Relaxed structures: Ta5Cu4Ge4

In Ta5Cu4Ge4, one Ta atom in 10 (11-fold site) was replaced by Zr or Nb. All runs used one cell of 26 atoms, in which the atoms and the lattice relaxed.

Ta5Cu4Ge4 (P-1), relaxed in PBEsol:
{"group": "P-1", "cell": {"a": 3.649, "b": 7.443, "c": 7.444, "alpha": 86.58, "beta": 75.82, "gamma": 75.82}, "sites": [["Cu", "2i", 0.1016, 0.3182, 0.4789], ["Cu", "2i", 0.4197, 0.4788, 0.6819], ["Ge", "2i", 0.0613, 0.6862, 0.1909], ["Ge", "2i", 0.2524, 0.809, 0.6861], ["Ta", "1a", 0, 0, 0], ["Ta", "2i", 0.3052, 0.3215, 0.0681], ["Ta", "2i", 0.3733, 0.932, 0.3216]]}

Zr substituting for Ta (11-fold site) in Ta5Cu4Ge4 (P-1), 1 in 10, relaxed in r2SCAN:
26
Lattice="-0.0024 -0.0007 -7.3567 -5.1612 5.1329 1.838 5.1576 5.1289 -1.8369" pbc="T T T"
Cu 1.037 4.306 -7.359
Ta 0.007 0.015 -7.316
Ta 3.14 6.462 -7.347
Ge 0.629 7.674 -7.339
Ta 5.152 5.13 -5.56
Ta 1.296 1.988 -5.531
Cu -0.831 4.091 -5.514
Ge 2.539 4.523 -5.536
Ge -2.554 5.757 -5.518
Cu 0.821 6.166 -5.523
Ta -1.307 8.268 -5.514
Ge -0.613 2.6 -3.676
Ta -3.128 3.806 -3.687
Cu 1.054 4.32 -3.671
Cu -1.053 5.94 -3.683
Ta 3.154 6.442 -3.682
Ge 0.644 7.661 -3.693
Ta 1.288 1.984 -1.826
Cu -0.827 4.103 -1.841
Ge 2.553 4.526 -1.816
Ge -2.585 5.729 -1.84
Cu 0.846 6.181 -1.832
Zr -1.328 8.225 -1.84
Ge -0.643 2.606 -0.001
Ta -3.154 3.817 0.006
Cu -1.054 5.939 0.003

Zr substituting for Ta (11-fold site) in Ta5Cu4Ge4 (P-1), 1 in 10, relaxed in PBEsol:
26
Lattice="-0.0025 -0.0007 -7.3239 -5.1342 5.11 1.8297 5.1304 5.1058 -1.8287" pbc="T T T"
Ta 0.007 0.014 -7.287
Cu 1.031 4.287 -7.327
Ta 3.122 6.428 -7.314
Ge 0.627 7.642 -7.308
Ta 1.289 1.982 -5.509
Cu -0.826 4.072 -5.49
Ge 2.528 4.498 -5.509
Ta 5.124 5.105 -5.53
Ge -2.542 5.731 -5.494
Cu 0.817 6.14 -5.498
Ta -1.301 8.228 -5.49
Ge -0.611 2.584 -3.66
Ta -3.112 3.795 -3.669
Cu 1.048 4.299 -3.654
Cu -1.048 5.916 -3.665
Ta 3.135 6.409 -3.668
Ge 0.641 7.631 -3.675
Ta 1.283 1.979 -1.815
Cu -0.825 4.083 -1.834
Ge 2.543 4.502 -1.81
Ge -2.574 5.709 -1.832
Cu 0.84 6.154 -1.824
Zr -1.319 8.189 -1.831
Ge -0.643 2.59 -0.002
Ta -3.136 3.806 0.005
Cu -1.048 5.914 0.001

Nb substituting for Ta (11-fold site) in Ta5Cu4Ge4 (P-1), 1 in 10, relaxed in r2SCAN:
26
Lattice="-0.0014 0 -7.3318 -5.1283 5.1291 1.832 5.1267 5.1275 -1.832" pbc="T T T"
Ta -0.001 0.002 -7.325
Cu 1.039 4.308 -7.332
Ta 3.127 6.435 -7.33
Ge 0.622 7.666 -7.334
Ta 1.299 1.995 -5.502
Cu -0.823 4.086 -5.498
Ge 2.534 4.501 -5.497
Ge -2.538 5.755 -5.499
Cu 0.824 6.173 -5.5
Ta -1.308 8.26 -5.498
Ta -0.001 0.001 -3.673
Ge -0.627 2.592 -3.665
Ta -3.132 3.822 -3.667
Cu 1.038 4.31 -3.665
Cu -1.04 5.944 -3.67
Ta 3.129 6.434 -3.666
Ge 0.624 7.665 -3.665
Ta 1.297 1.992 -1.83
Cu -0.823 4.089 -1.833
Ge 2.536 4.499 -1.833
Ge -2.538 5.756 -1.834
Cu 0.826 6.169 -1.832
Nb -1.307 8.26 -1.834
Ge -0.628 2.593 0
Ta -3.13 3.825 -0.001
Cu -1.04 5.945 0.003

Nb substituting for Ta (11-fold site) in Ta5Cu4Ge4 (P-1), 1 in 10, relaxed in PBEsol:
26
Lattice="-0.0011 0.0001 -7.2957 -5.1055 5.1068 1.8231 5.1042 5.1055 -1.8232" pbc="T T T"
Ta -0.001 0.003 -7.29
Cu 1.036 4.288 -7.295
Ta 3.111 6.403 -7.295
Ge 0.622 7.637 -7.299
Ta 1.29 1.989 -5.475
Cu -0.821 4.069 -5.471
Ge 2.527 4.478 -5.469
Ge -2.529 5.732 -5.472
Cu 0.823 6.146 -5.473
Ta -1.299 8.222 -5.472
Ta 0 0.001 -3.654
Cu -1.035 5.921 -3.652
Ge -0.627 2.577 -3.647
Ta -3.116 3.809 -3.647
Cu 1.034 4.288 -3.647
Ta 3.113 6.403 -3.647
Ge 0.623 7.635 -3.646
Ta 1.289 1.986 -1.821
Cu -0.821 4.071 -1.824
Ge 2.528 4.476 -1.826
Ge -2.528 5.737 -1.824
Cu 0.824 6.142 -1.823
Nb -1.297 8.222 -1.824
Ge -0.629 2.579 0
Ta -3.114 3.812 -0.003
Cu -1.035 5.922 0.003
